Relaxed crystal structures

Bi2Te (P-3m1), relaxed in LDA:
{"group": "P-3m1", "cell": {"a": 4.429, "c": 17.498}, "sites": [["Bi", "2c", 0, 0, 0.3393], ["Bi", "2d", "1/3", "2/3", 0.1109], ["Bi", "2d", "1/3", "2/3", 0.4333], ["Te", "1a", 0, 0, 0], ["Te", "2d", "1/3", "2/3", 0.7925]]}

Bi2Te (P-3m1), relaxed in optB86b-vdW:
{"group": "P-3m1", "cell": {"a": 4.491, "c": 18.01}, "sites": [["Bi", "2c", 0, 0, 0.34], ["Bi", "2d", "1/3", "2/3", 0.1103], ["Bi", "2d", "1/3", "2/3", 0.4321], ["Te", "1a", 0, 0, 0], ["Te", "2d", "1/3", "2/3", 0.7952]]}
